Relaxed surfaces of CuVMo3S8 (R3m)

Miller indices refer to the conventional cell with roughly a = 6.9 Å, c = 16.9 Å. A slab's termination, or an adsorbate's site, needn't be the most stable one. Unless it was free, the lattice is the bulk crystal's, which may come from another functional.

A (01-12) slab (3 Cu, 9 Mo, 24 S and 3 V atoms, net moment 4 μB), relaxed in r2SCAN with the first 13 atoms held:
39
Lattice="6.7996 0 0 -0.0029 6.9284 0 0 0 26.9023" pbc="T T F"
S 3.394 1.912 12.141
S 6.793 2.169 12.228
S 6.79 5.394 12.152
S 3.39 5.657 12.197
Mo 1.395 0.311 12.439
Mo 5.391 0.311 12.439
Cu 3.391 3.763 13.413
Mo 6.789 5.862 14.44
V 6.792 2.024 14.601
S 1.757 0.437 14.745
S 5.028 0.437 14.745
S 1.593 3.892 14.761
S 5.189 3.89 14.761
S 6.792 2.174 7.178
S 3.392 1.817 7.266
S 6.792 5.133 7.33
S 3.392 5.39 7.302
Mo 1.916 3.607 7.758
Mo 4.868 3.607 7.758
Cu 6.793 0.2 8.344
Mo 3.393 2.179 9.592
V 3.391 5.527 9.758
S 1.724 0.308 9.87
S 5.063 0.309 9.87
S 1.685 3.783 9.981
S 5.1 3.783 9.981
S 3.391 2.048 16.885
S 3.39 5.78 16.928
S 6.79 5.474 17.009
S 6.791 2.313 17.087
Mo 2 3.889 17.276
Mo 4.781 3.889 17.276
Cu 6.792 0.403 18.316
Mo 3.391 2.356 19.122
V 3.39 5.743 19.119
S 1.857 0.47 19.585
S 4.927 0.471 19.585
S 1.774 4.033 19.641
S 5.007 4.034 19.641

A (01-15) slab (4 Cu, 12 Mo, 32 S and 4 V atoms, net moment 4.5 μB), relaxed in r2SCAN with the first 20 atoms held:
52
Lattice="6.7996 0 0 3.3979 11.3557 0 0 0 27.1935" pbc="T T F"
Mo 5.39 10.95 11.297
Mo 8.194 10.95 11.297
S 6.794 1.169 11.712
S 3.394 1.365 11.9
S 5.191 6.93 11.966
S 8.394 6.931 11.967
Mo 6.791 8.85 12.518
S 3.391 4.313 13.21
S 6.791 4.531 13.362
S 5.027 10.078 13.436
S 8.555 10.079 13.436
Cu 6.792 2.299 13.653
V 3.393 0.22 13.984
Mo 1.989 5.858 14.257
Mo 4.793 5.858 14.257
S 6.791 7.433 14.672
S 1.79 1.838 14.926
S 4.993 1.84 14.926
S 3.391 7.629 14.86
Mo 3.39 3.759 15.478
S 3.393 3.693 7.1
S 6.793 3.076 7.239
Cu 3.394 1.911 8.365
Mo 1.455 4.529 8.458
Mo 5.331 4.529 8.458
S 3.393 6.063 8.847
S 6.793 6.331 8.806
S 1.671 0.696 9.054
S 5.118 0.694 9.054
Mo 6.793 2.422 9.513
S 6.792 9.399 10.225
S 1.682 3.777 10.569
S 5.104 3.776 10.569
Cu 3.393 7.446 10.59
S 3.392 9.644 10.553
V 6.793 5.403 11.083
S 3.39 10.658 16.132
S 6.79 10.726 16.279
S 1.659 5.029 16.431
S 5.122 5.029 16.431
Cu 6.79 8.489 16.712
V 3.391 6.627 16.846
Mo 1.477 0.785 17.228
Mo 5.307 0.785 17.228
S 3.392 2.328 17.657
S 6.792 2.576 17.81
S 4.952 7.916 17.933
S 8.629 7.915 17.933
Mo 3.39 9.777 18.209
V 6.792 0.847 19.231
S 5.209 10.895 19.264
S 8.371 10.894 19.264

A (12-32) slab (5 Cu, 15 Mo, 40 S and 5 V atoms, net moment 8.2 μB), relaxed in r2SCAN with the first 27 atoms held:
65
Lattice="9.7096 0 0 4.5817 10.926 0 0 0 26.6131" pbc="T T F"
Cu 4.818 2.159 11.123
S 8.157 9.386 11.633
S 12.994 9.386 11.599
V 8.442 3.769 11.651
S 5.987 3.987 11.722
S 10.811 3.965 11.715
Mo 10.465 9.209 11.957
Mo 0.937 1.758 12.467
S 5.959 7.012 12.713
S 10.8 7.027 12.718
S 8.339 1.709 12.833
Mo 8.501 7.417 12.845
S 3.467 1.688 12.86
Cu 4.636 8.737 13.277
S 3.393 5.038 13.787
S 8.23 5.038 13.753
V 8.26 10.348 13.805
S 10.629 10.543 13.869
S 5.805 10.565 13.876
Mo 5.701 4.862 14.111
Mo 10.465 8.336 14.622
S 1.195 2.665 14.867
S 6.036 2.68 14.872
Mo 3.737 3.069 14.999
S 8.157 8.287 14.987
S 12.994 8.267 15.015
Cu 9.582 4.39 15.432
S 7.82 7.016 7.114
S 3.443 6.97 7.379
Mo 5.767 6.818 7.89
S 10.899 4.736 8.379
S 5.896 4.613 8.518
Mo 3.576 5.07 8.795
Cu 9.476 6.514 8.763
S 3.364 2.718 9.292
S 8.382 2.776 9.432
S 10.788 8.248 9.513
S 5.751 8.287 9.625
V 13.02 7.966 9.651
Mo 10.698 2.726 9.869
Mo 5.693 6.03 10.395
S 1.242 0.485 10.503
S 6.241 0.441 10.603
S 8.222 6.038 10.68
Mo 8.638 0.879 10.783
S 3.341 6.014 10.827
S 8.305 0.795 15.786
V 3.424 5.807 15.804
S 3.457 0.686 15.942
S 10.914 6.183 15.997
Mo 0.94 0.567 16.177
S 5.733 6.108 16.157
Mo 5.822 3.796 16.793
S 5.737 9.286 16.977
S 10.76 9.335 16.995
Mo 13.122 9.823 16.974
S 3.448 3.978 17.196
S 8.182 3.984 17.167
V 8.187 1.786 17.843
Cu 9.255 10.869 17.782
S 0.925 2.038 18.074
S 5.921 1.854 18.248
Mo 5.561 10.777 18.708
S 12.952 10.62 19.206
S 7.618 10.527 19.468

A (11-26) slab (5 Cu, 15 Mo, 40 S and 5 V atoms, net moment 8 μB), relaxed in r2SCAN with the first 27 atoms held:
65
Lattice="9.7056 0 0 -4.7584 10.7726 0 0 0 26.8656" pbc="T T F"
Cu 5.246 8.768 11.196
S 3.924 1.743 11.662
S 8.788 1.751 11.678
Mo -0.581 7.453 11.682
S -3.109 7.095 11.862
S 1.727 7.131 11.861
Mo 1.381 1.882 12.065
V 1.625 9.313 12.801
S 1.726 4.033 12.913
S 6.594 4.062 12.893
Mo -0.582 3.669 12.966
S -0.743 9.379 12.996
S 4.079 9.388 13.018
Cu 5.243 2.33 13.382
S -0.838 6.077 13.848
Mo 9.122 1.014 13.868
S 4.026 6.085 13.864
S 1.724 0.692 14.047
S 6.593 0.656 14.048
Mo 6.325 6.216 14.251
V 1.622 2.874 14.986
S -3.036 8.366 15.099
S 1.833 8.396 15.079
S -0.747 2.94 15.182
S 4.076 2.949 15.204
Mo 4.361 8.003 15.152
Cu 0.481 6.663 15.568
S -1.423 4 7.182
S 3.92 3.989 7.337
Mo 6.204 4.193 7.944
S 1.667 6.333 8.338
S 6.339 6.324 8.694
Cu 0.221 4.464 8.786
Mo 4.008 5.873 8.816
S -0.915 8.181 9.463
S 3.845 8.207 9.5
S 1.683 2.849 9.64
Mo 3.972 3.279 9.618
S 6.357 2.836 9.741
Mo 1.405 8.184 9.926
S 1.646 10.416 10.593
V 6.388 5.026 10.707
S -3.007 10.505 10.706
S -0.849 5.052 10.794
Mo -0.693 10.053 10.862
S 3.962 5.12 10.952
S -0.779 10.367 15.867
Mo 4.231 5.429 16.009
S 4.076 10.421 16.064
S 1.933 4.989 16.224
S 6.588 5.148 16.345
Mo 1.544 10.492 16.399
Mo 4.038 1.456 17.147
V -2.985 7.48 17.148
S 6.423 1.971 17.216
S 1.792 1.877 17.361
S -0.742 7.214 17.365
S 4.261 7.301 17.396
Cu 0.279 0.275 17.992
Mo -0.594 9.531 17.966
S 1.731 9.105 18.352
S -2.978 9.356 18.442
V 6.509 0.494 18.882
S 4.274 0.692 19.461
S 8.462 0.773 19.647

A (11-23) slab (4 Cu, 12 Mo, 32 S and 4 V atoms, net moment 6.7 μB), relaxed in r2SCAN with the first 20 atoms held:
52
Lattice="6.9284 0 0 3.3432 11.2922 0 0 0 26.786" pbc="T T F"
Mo 6.992 5.765 11.416
S 8.594 7.696 12.004
S 7.117 1.916 12.138
S 5.41 7.674 12.055
S 3.644 2.056 12.222
Mo 5.615 3.641 12.62
V 1.777 3.571 12.765
Mo 6.994 9.374 13.132
Cu 3.517 7.151 13.154
S 8.853 10.729 13.543
S 5.149 10.763 13.476
S 3.643 4.949 13.599
S 7.118 5.102 13.654
Mo 3.652 0.613 14.337
S 5.254 2.544 14.925
S 2.07 2.522 14.976
S 7.12 8.057 15.059
S 3.646 8.196 15.143
Mo 5.618 9.781 15.541
V 8.708 9.711 15.686
Mo 3.369 8.677 7.543
S 5.216 10.009 7.698
S 8.455 10.021 7.68
Mo 3.372 11.061 8.788
S 5.501 1.699 8.948
S 1.597 1.631 9.053
S 3.516 7.14 9.201
S 6.994 7.177 9.224
Mo 8.798 8.833 9.747
V 5.292 8.726 9.849
Cu 3.549 1.154 10.106
Mo 6.979 3.134 10.271
S 5.159 4.592 10.523
S 1.89 4.55 10.564
S 6.99 10.225 10.714
S 3.535 10.166 10.838
Mo 3.652 4.204 16.026
Cu 7.107 1.968 16.168
S 1.83 5.64 16.335
S 3.586 11.073 16.288
S 5.476 5.645 16.365
S 7.108 11.251 16.597
Mo 3.631 6.837 17.269
S 8.879 8.62 17.805
S 5.243 8.731 17.822
S 3.799 2.992 18.049
S 7.221 3.173 18.053
Mo 2.226 4.717 18.367
V 5.47 4.677 18.421
Cu 7.016 7.652 18.506
S 3.79 6.104 19.501
S 7.256 5.768 19.603
